Relaxed point defects in Pt5Te4 (P21/c)

Each is one defect in a periodic cell, named by the atoms that it adds and removes. Nearby atoms may have rearranged, and its site needn't be the most stable one. Unless it was free, the lattice is the bulk crystal's, which may come from another functional.

One interstitial H atom (HPt20Te16), relaxed in r2SCAN with the lattice free:
37
Lattice="-4.5898 0.0118 -11.4912 11.5454 4.8934 11.4837 23.1328 -0.0817 22.9612" pbc="T T T"
Pt -1.108 0.811 -5.824
Pt 2.324 0.78 -3.799
Pt 4.672 1.611 -0.087
Te 3.249 0.207 1.64
Te 6.025 3.049 1.587
Pt 8.106 1.596 1.962
Te 9.467 2.649 4.075
Te 6.729 0.635 4.169
Pt 10.457 0.772 5.65
Pt 5.762 2.441 5.729
Te 11.78 4.207 7.297
Te 9.042 2.197 7.368
Pt 13.888 0.739 7.679
Pt 10.409 3.219 9.492
Te 15.252 4.639 9.8
Te 12.5 1.739 9.857
Pt 16.16 1.648 11.407
Pt 13.857 3.197 11.531
Pt 11.655 4.799 11.464
H 17.262 0.544 11.996
Te 14.791 0.137 13.136
Te 17.579 3.107 13.078
Pt 19.671 1.586 13.425
Pt 16.182 4.075 15.244
Te 18.294 0.597 15.624
Te 21.034 2.604 15.558
Pt 17.332 2.397 17.207
Pt 19.621 4.029 17.279
Te 23.343 4.17 18.774
Te 20.611 2.155 18.854
Pt 21.974 3.194 20.975
Te 24.073 1.703 21.334
Te 26.805 4.598 21.271
Pt 23.109 4.849 22.945
Pt 25.399 3.181 22.995
Pt 27.754 4.022 26.715
Pt 31.18 3.992 28.75

One interstitial Zn atom (Pt40Te32Zn), relaxed in r2SCAN with the lattice free:
73
Lattice="6.9426 9.8548 -0.0115 -0.0337 19.7326 -0.0182 18.4775 19.692 11.5269" pbc="T T T"
Pt 2.272 13.132 0.025
Pt 6.937 14.748 -0.007
Pt 2.269 18.066 0.034
Pt 2.288 3.258 0.063
Pt 2.279 8.201 0.09
Te 6.022 8.05 1.563
Te 6.022 12.956 1.577
Te 3.252 14.996 1.607
Te 5.994 17.904 1.572
Te 3.256 19.932 1.624
Te 5.982 22.851 1.559
Te 3.264 5.134 1.65
Te 3.26 10.082 1.653
Pt 8.065 21.365 1.928
Pt 8.068 26.292 1.93
Pt 8.1 11.475 1.961
Pt 8.073 16.417 1.964
Pt 11.538 18.904 3.747
Pt 11.588 23.791 3.708
Pt 11.568 28.749 3.749
Pt 11.535 33.693 3.751
Te 9.386 22.462 4.018
Te 9.467 27.276 4.041
Te 9.462 12.505 4.092
Te 9.422 17.454 4.086
Te 6.692 20.388 4.149
Te 13.578 35.221 4.14
Te 6.728 10.47 4.15
Te 6.717 15.419 4.155
Pt 10.341 20.61 5.582
Pt 10.469 25.378 5.6
Pt 10.406 15.579 5.681
Pt 12.612 17.291 5.725
Pt 12.708 22.144 5.694
Pt 12.706 27.078 5.724
Pt 10.426 30.378 5.663
Pt 12.682 32.044 5.723
Pt 15.064 18.856 5.763
Pt 14.99 23.788 5.799
Pt 14.959 28.748 5.79
Pt 14.941 33.719 5.761
Te 11.764 14.102 7.336
Te 11.778 23.918 7.306
Te 11.772 28.895 7.314
Te 18.464 29.016 7.297
Te 15.964 21.915 7.395
Te 15.935 26.863 7.389
Te 15.915 31.864 7.353
Te 16.155 36.615 7.384
Pt 13.887 15.546 7.74
Pt 13.785 20.523 7.698
Pt 13.836 25.415 7.708
Pt 13.832 30.391 7.699
Zn 13.84 18.026 7.869
Pt 17.339 22.958 9.532
Pt 17.285 27.904 9.545
Pt 17.32 32.824 9.511
Pt 17.362 37.75 9.544
Te 22.16 34.25 9.829
Te 22.118 39.209 9.835
Te 22.207 29.298 9.896
Te 19.397 31.34 9.914
Te 19.429 36.259 9.908
Te 19.393 41.22 9.897
Te 22.141 44.106 9.857
Te 19.376 26.427 9.969
Pt 23.133 36.12 11.433
Pt 23.127 41.062 11.424
Pt 23.129 45.98 11.434
Pt 18.461 29.539 11.511
Pt 23.153 31.209 11.453
Pt 18.466 34.474 11.498
Pt 18.464 39.421 11.496

One interstitial He atom (HePt40Te32), relaxed in r2SCAN with the lattice free:
73
Lattice="6.9112 -9.9061 -0.0061 0.0028 19.8141 0.0001 18.3779 -19.8114 11.5037" pbc="T T T"
Pt 6.9 0.011 0.003
Pt 6.895 4.97 0.001
Pt 6.901 9.921 0.014
Pt 6.871 -4.977 0.063
Pt 2.254 -1.648 0.069
Pt 2.251 3.303 0.086
Pt 2.254 8.257 0.073
Pt 2.253 13.217 0.074
Te 5.963 -1.786 1.599
Te 5.963 3.166 1.59
Te 5.961 8.115 1.594
Te 5.961 -6.765 1.659
Te 3.242 0.221 1.658
Te 3.236 5.181 1.667
Te 3.231 10.129 1.671
Te 3.236 15.093 1.66
Pt 8.041 -8.251 1.992
Pt 8.031 -3.283 1.988
Pt 8.031 1.672 1.973
Pt 8.032 6.628 1.976
Pt 11.495 -10.709 3.789
Pt 11.496 -5.756 3.787
Pt 11.498 -0.802 3.785
Pt 11.502 4.158 3.787
Te 9.385 -7.203 4.112
Te 9.384 -2.246 4.111
Te 9.383 2.714 4.087
Te 9.386 7.657 4.108
Te 13.566 -14.162 4.177
Te 13.567 -9.219 4.169
Te 13.562 -4.261 4.172
Te 13.577 0.676 4.18
Pt 10.361 -9.076 5.701
Pt 10.362 -4.12 5.699
Pt 10.349 0.847 5.673
Pt 12.633 2.499 5.743
Pt 10.38 5.778 5.682
Pt 14.902 -15.656 5.822
Pt 12.635 -12.361 5.765
Pt 14.898 -10.707 5.824
Pt 12.626 -7.422 5.757
Pt 14.902 -5.77 5.798
Pt 12.633 -2.461 5.769
Pt 14.904 -0.809 5.838
Te 18.603 -20.468 7.348
Te 18.596 -15.532 7.341
Te 18.581 -10.527 7.314
Te 18.616 -5.615 7.338
Te 15.884 -17.523 7.413
Te 15.882 -12.58 7.415
Te 15.874 -7.626 7.402
Te 15.908 -2.721 7.398
Pt 13.767 -14.024 7.734
Pt 13.764 -9.074 7.735
Pt 13.784 -4.199 7.72
Pt 13.756 0.891 7.724
He 13.733 -1.681 8.547
Pt 17.237 -11.555 9.542
Pt 17.228 -6.595 9.535
Pt 17.222 -1.636 9.543
Pt 17.226 -16.504 9.559
Te 22.023 -24.962 9.86
Te 22.034 -20.012 9.852
Te 19.299 -17.994 9.937
Te 22.025 -15.062 9.861
Te 22.073 -10.029 9.899
Te 19.296 -8.086 9.925
Te 19.293 -3.132 9.923
Te 19.248 -13.114 9.995
Pt 23.009 -18.137 11.442
Pt 23.002 -13.18 11.443
Pt 23.005 -23.09 11.452
Pt 23.019 -8.208 11.488

One interstitial C atom (CPt40Te32), relaxed in r2SCAN with the lattice free:
73
Lattice="6.8827 9.958 0.0073 -0.0798 19.9715 0.1173 18.2533 19.9643 11.4632" pbc="T T T"
Pt 2.222 8.308 0.063
Pt 2.265 13.386 0.1
Pt 2.199 18.306 0.14
Pt 2.294 23.106 0.137
Pt 4.629 16.873 0.175
C 6.362 16.158 0.674
Te 3.104 5.184 1.627
Te 5.883 8.143 1.57
Te 5.874 13.036 1.602
Te 3.147 10.207 1.659
Te 3.123 20.217 1.722
Te 5.865 23.174 1.671
Te 3.139 15.26 1.751
Te 5.897 18.524 1.78
Pt 7.97 11.587 1.97
Pt 7.776 16.745 1.985
Pt 7.972 21.692 2.009
Pt 7.904 26.657 2.061
Pt 11.405 19.136 3.781
Pt 11.401 24.134 3.821
Pt 11.348 29.221 3.937
Pt 11.336 34.138 3.881
Te 9.306 12.711 4.097
Te 9.297 17.681 4.097
Te 9.293 22.695 4.127
Te 13.475 20.616 4.193
Te 13.428 25.658 4.25
Te 9.257 27.714 4.187
Te 6.533 25.665 4.257
Te 13.468 30.673 4.288
Pt 10.281 15.803 5.669
Pt 12.554 17.463 5.735
Pt 10.27 20.798 5.691
Pt 10.258 25.799 5.731
Pt 14.824 19.114 5.82
Pt 12.536 22.456 5.759
Pt 14.803 24.131 5.838
Pt 12.508 27.474 5.832
Pt 10.217 30.818 5.819
Pt 12.497 32.467 5.843
Pt 14.797 29.099 5.857
Pt 14.776 34.1 5.869
Te 11.628 14.294 7.287
Te 11.607 19.287 7.319
Te 11.609 24.282 7.35
Te 15.768 22.24 7.401
Te 15.793 27.213 7.421
Te 15.772 32.203 7.435
Te 18.448 39.233 7.425
Te 15.762 37.179 7.479
Pt 13.725 15.767 7.643
Pt 13.677 20.771 7.707
Pt 13.678 25.772 7.759
Pt 13.664 30.741 7.765
Pt 17.119 23.203 9.465
Pt 17.182 28.297 9.552
Pt 17.139 33.256 9.551
Pt 17.077 38.216 9.625
Te 19.274 26.755 9.783
Te 21.915 29.654 9.815
Te 19.258 31.821 9.888
Te 21.979 34.771 9.888
Te 21.929 39.673 9.888
Te 21.888 44.616 9.908
Te 19.178 36.737 9.961
Te 19.133 41.652 9.952
Pt 18.442 24.65 11.335
Pt 22.816 31.557 11.383
Pt 25.105 29.891 11.457
Pt 18.296 30.066 11.485
Pt 18.201 34.959 11.538
Pt 22.887 41.57 11.47
Pt 22.764 46.53 11.518

One interstitial O atom (OPt40Te32), relaxed in r2SCAN with the lattice free:
73
Lattice="6.9143 -9.9098 -0.0162 0.0084 19.8253 0.0496 18.4118 -19.7895 11.5106" pbc="T T T"
Pt 6.93 4.977 0.042
Pt 6.959 -9.891 0.052
Pt 2.302 -1.674 0.09
Pt 2.273 3.275 0.088
Pt 4.762 6.846 0.127
Pt 2.291 8.294 0.109
Pt 2.294 13.208 0.1
Te 6.023 -6.739 1.586
Te 6.004 -1.813 1.59
Te 5.994 3.146 1.587
Te 3.304 5.196 1.631
Te 3.262 0.207 1.681
Te 3.29 10.139 1.695
Te 3.294 15.063 1.697
Te 6.102 8.169 1.762
Pt 8.076 -8.243 2.01
Pt 8.085 -3.295 1.97
Pt 8.073 1.659 1.98
Pt 8.117 6.595 2.046
Pt 11.531 -10.726 3.785
Pt 11.526 -5.77 3.766
Pt 11.561 -0.795 3.821
Pt 11.55 4.15 3.825
Te 9.417 -7.202 4.108
Te 9.433 -2.248 4.099
Te 9.449 2.677 4.102
Te 6.694 -4.27 4.184
Te 6.692 0.671 4.172
Te 13.612 0.716 4.246
Te 6.689 5.612 4.196
Te 9.433 7.648 4.17
Pt 10.388 -9.086 5.697
Pt 12.657 -7.444 5.741
Pt 10.386 -4.127 5.682
Pt 10.43 0.799 5.699
Pt 10.41 5.784 5.747
Pt 14.935 -15.672 5.821
Pt 12.671 -12.381 5.764
Pt 14.944 -10.725 5.812
Pt 14.95 -5.812 5.786
Pt 12.676 -2.472 5.764
Pt 12.67 2.51 5.826
Pt 14.946 -0.811 5.867
Te 18.642 -20.487 7.33
Te 11.68 -5.647 7.317
Te 15.913 -17.549 7.409
Te 15.926 -12.588 7.405
Te 15.94 -7.707 7.362
Te 18.646 -5.599 7.405
Te 11.758 -0.674 7.373
Te 15.906 -2.691 7.457
Pt 13.762 -4.183 7.63
Pt 13.811 -14.033 7.739
Pt 13.803 -9.097 7.733
Pt 13.82 0.823 7.784
Pt 17.283 -16.495 9.544
Pt 17.296 -11.56 9.545
Te 21.873 -15.489 9.582
Pt 17.282 -6.653 9.55
Pt 17.354 -1.546 9.622
Te 22.092 -24.953 9.848
Te 22.093 -20.026 9.864
Te 19.33 -18.016 9.933
Te 19.4 -13.017 9.923
Te 22.123 -10.063 9.904
Te 19.384 -8.081 9.955
Te 19.372 -3.108 9.988
O 22.26 -13.688 10.052
Pt 23.088 -23.089 11.443
Pt 23.08 -18.16 11.462
Pt 18.444 -14.815 11.512
Pt 18.435 -9.886 11.531
Pt 23.095 -8.193 11.502

One interstitial N atom (NPt40Te32), relaxed in r2SCAN with the lattice free:
73
Lattice="6.972 9.8612 -0.0732 -0.004 19.7243 -0.0422 18.4648 19.6974 11.3444" pbc="T T T"
Pt 6.97 24.641 -0.095
Pt 2.285 3.24 0.029
Pt 2.296 8.182 0.023
Pt 2.291 13.144 0.032
Pt 2.291 18.056 -0.001
Te 6.033 8.047 1.529
Te 6.054 12.957 1.499
Te 6.084 17.873 1.468
Te 6.033 22.841 1.499
Te 3.303 5.111 1.6
Te 3.278 10.061 1.596
Te 3.281 15.017 1.614
Te 3.303 19.91 1.572
Pt 8.148 11.485 1.902
Pt 8.151 16.39 1.851
Pt 8.131 21.366 1.855
Pt 8.13 26.316 1.869
Pt 11.746 28.64 3.515
Pt 11.591 23.835 3.627
Pt 11.64 33.71 3.612
Pt 11.602 18.899 3.651
Te 9.538 12.521 4.021
Te 6.755 15.385 4.012
Te 9.506 17.422 3.981
Te 6.803 20.329 4.038
Te 9.471 22.414 3.975
Te 9.474 27.398 3.979
Te 13.65 20.414 4.058
Te 6.747 25.342 4.068
Pt 10.757 30.34 5.386
Pt 10.421 25.489 5.544
Pt 12.803 27.011 5.543
Pt 12.837 32.013 5.549
Pt 10.461 15.546 5.568
Pt 12.739 17.244 5.631
Pt 10.414 20.515 5.555
Pt 12.639 22.198 5.619
Pt 15.005 23.77 5.635
Pt 15.064 28.69 5.628
Pt 15.037 33.693 5.633
Pt 14.897 18.979 5.843
N 16.296 20.306 6.669
Te 18.628 28.825 7.142
Te 18.676 33.85 7.136
Te 11.765 14.02 7.196
Te 15.983 26.793 7.223
Te 11.894 28.776 7.154
Te 15.986 31.804 7.22
Te 15.947 36.71 7.23
Te 15.632 22.053 7.427
Pt 13.909 30.324 7.547
Pt 13.83 15.545 7.59
Pt 13.845 25.387 7.57
Pt 13.585 20.532 7.715
Pt 17.294 32.85 9.349
Pt 17.311 37.737 9.333
Pt 17.309 22.943 9.361
Pt 17.309 27.862 9.357
Te 22.147 29.303 9.643
Te 22.172 39.174 9.612
Te 22.129 44.108 9.604
Te 19.409 26.395 9.716
Te 22.161 34.275 9.659
Te 19.401 36.261 9.713
Te 19.392 41.173 9.681
Te 19.35 31.374 9.775
Pt 23.152 31.173 11.214
Pt 23.154 36.125 11.213
Pt 23.148 41.054 11.189
Pt 23.149 45.974 11.18
Pt 18.477 24.594 11.311
Pt 18.459 29.538 11.32
Pt 18.467 39.392 11.3

One interstitial P atom (PPt40Te32), relaxed in r2SCAN with the lattice free:
73
Lattice="6.9198 9.9395 0.0174 -0.0257 19.8971 0.0465 18.409 19.8992 11.5655" pbc="T T T"
Pt 6.902 9.937 0.075
Pt 2.237 13.278 0.114
Pt 4.663 16.599 0.086
Pt 2.243 18.19 0.143
Pt 6.926 19.925 0.084
Pt 6.872 24.852 0.092
Pt 4.602 26.526 0.063
Pt 2.32 8.362 0.186
Pt 2.373 23.065 0.153
P 6.632 15.377 0.53
Te 3.2 5.156 1.704
Te 5.952 8.132 1.65
Te 5.947 13.101 1.719
Te 3.166 15.133 1.745
Te 5.953 18.208 1.719
Te 3.182 20.084 1.737
Te 5.935 23.048 1.677
Te 3.254 10.229 1.769
Pt 8.037 11.598 2.027
Pt 7.978 16.579 2.064
Pt 8.027 21.584 2.052
Pt 7.993 26.528 2.077
Pt 11.482 19.079 3.874
Pt 11.487 24.056 3.878
Pt 11.47 29.044 3.917
Pt 11.47 34 3.905
Te 9.38 12.657 4.16
Te 9.371 17.621 4.172
Te 9.346 22.64 4.175
Te 9.353 27.586 4.207
Te 13.552 20.57 4.254
Te 13.535 25.569 4.321
Te 13.566 30.514 4.289
Te 13.538 35.491 4.287
Pt 10.307 20.757 5.741
Pt 10.333 15.753 5.762
Pt 12.608 17.412 5.805
Pt 12.6 22.384 5.84
Pt 10.339 25.697 5.781
Pt 10.329 30.669 5.798
Pt 14.884 19.061 5.897
Pt 14.884 24.037 5.906
Pt 12.604 27.375 5.892
Pt 14.89 29.004 5.931
Pt 12.623 32.317 5.861
Pt 14.876 33.986 5.926
Te 15.807 22.111 7.428
Te 18.579 24.158 7.383
Te 18.554 29.195 7.366
Te 15.869 27.129 7.524
Te 15.859 32.113 7.518
Te 18.594 34.136 7.452
Te 15.877 37.08 7.517
Te 18.579 39.121 7.487
Pt 13.782 15.733 7.743
Pt 13.719 20.686 7.81
Pt 13.759 25.672 7.84
Pt 13.757 30.644 7.835
Pt 17.156 23.012 9.467
Pt 17.248 28.227 9.645
Pt 17.245 33.126 9.657
Pt 17.245 38.12 9.707
Te 19.566 27.15 9.771
Te 22.125 29.681 10.007
Te 19.336 31.666 10.018
Te 22.086 34.575 9.969
Te 22.032 39.547 9.994
Te 19.307 41.567 10.047
Te 22.074 44.552 10.023
Te 19.318 36.605 10.055
Pt 19.145 24.703 10.216
Pt 23.048 31.559 11.577
Pt 23.063 41.401 11.592

One interstitial Co atom (CoPt40Te32, net moment 1.7 μB), relaxed in r2SCAN with the lattice free:
73
Lattice="6.9215 -9.8953 -0.0133 0.0087 19.7967 -0.0041 18.3924 -19.7912 11.5232" pbc="T T T"
Pt 6.897 4.919 0.029
Pt 6.908 9.916 0.012
Pt 2.266 13.191 0.041
Pt 2.275 -1.615 0.082
Pt 2.262 3.29 0.052
Pt 2.256 8.243 0.052
Te 5.974 -6.741 1.559
Te 5.977 -1.799 1.553
Te 3.25 0.246 1.649
Te 5.963 3.127 1.601
Te 3.237 5.157 1.648
Te 5.972 8.101 1.603
Te 3.247 10.118 1.638
Te 3.245 15.069 1.62
Pt 8.049 -3.289 1.942
Pt 8.056 1.663 1.95
Pt 8.049 -8.22 1.955
Pt 8.056 6.62 1.97
Pt 11.526 -10.694 3.73
Pt 11.525 4.126 3.719
Pt 11.526 -5.758 3.768
Pt 11.523 -0.81 3.766
Te 9.403 -7.194 4.074
Te 6.684 -4.299 4.123
Te 9.409 -2.257 4.083
Te 6.689 0.681 4.146
Te 9.409 2.697 4.081
Te 9.421 7.649 4.08
Te 6.678 10.575 4.137
Te 6.677 5.627 4.166
Pt 10.372 -9.058 5.641
Pt 10.391 5.749 5.629
Pt 12.711 -12.323 5.65
Pt 12.666 -7.418 5.735
Pt 10.393 -4.128 5.678
Pt 12.66 -2.466 5.741
Pt 10.398 0.829 5.676
Pt 12.674 2.472 5.701
Pt 14.941 -15.666 5.778
Pt 14.962 -10.687 5.79
Pt 14.932 -5.762 5.799
Pt 14.933 -0.782 5.779
Te 11.752 -10.497 7.268
Te 18.647 -5.667 7.329
Te 11.717 -5.628 7.333
Te 11.721 -0.667 7.333
Te 15.903 -17.528 7.385
Te 15.917 -12.575 7.386
Te 15.923 -7.622 7.394
Te 15.836 -2.627 7.416
Pt 13.813 -14.035 7.675
Pt 13.824 -9.058 7.719
Pt 13.788 -4.149 7.722
Pt 13.787 0.835 7.704
Co 18.298 -3.089 7.757
Pt 17.248 -16.502 9.53
Pt 17.256 -11.553 9.531
Pt 17.249 -6.613 9.553
Pt 17.222 -1.634 9.66
Te 22.05 -24.954 9.826
Te 22.067 -19.997 9.848
Te 19.316 -17.997 9.93
Te 22.056 -15.063 9.861
Te 19.326 -13.044 9.915
Te 22.034 -10.085 9.859
Te 19.326 -8.094 9.916
Te 19.321 -3.152 10.049
Pt 23.033 -23.081 11.427
Pt 23.036 -18.131 11.445
Pt 23.03 -8.219 11.439
Pt 18.382 -14.842 11.501
Pt 23.017 -13.193 11.487
Pt 18.384 -9.893 11.505
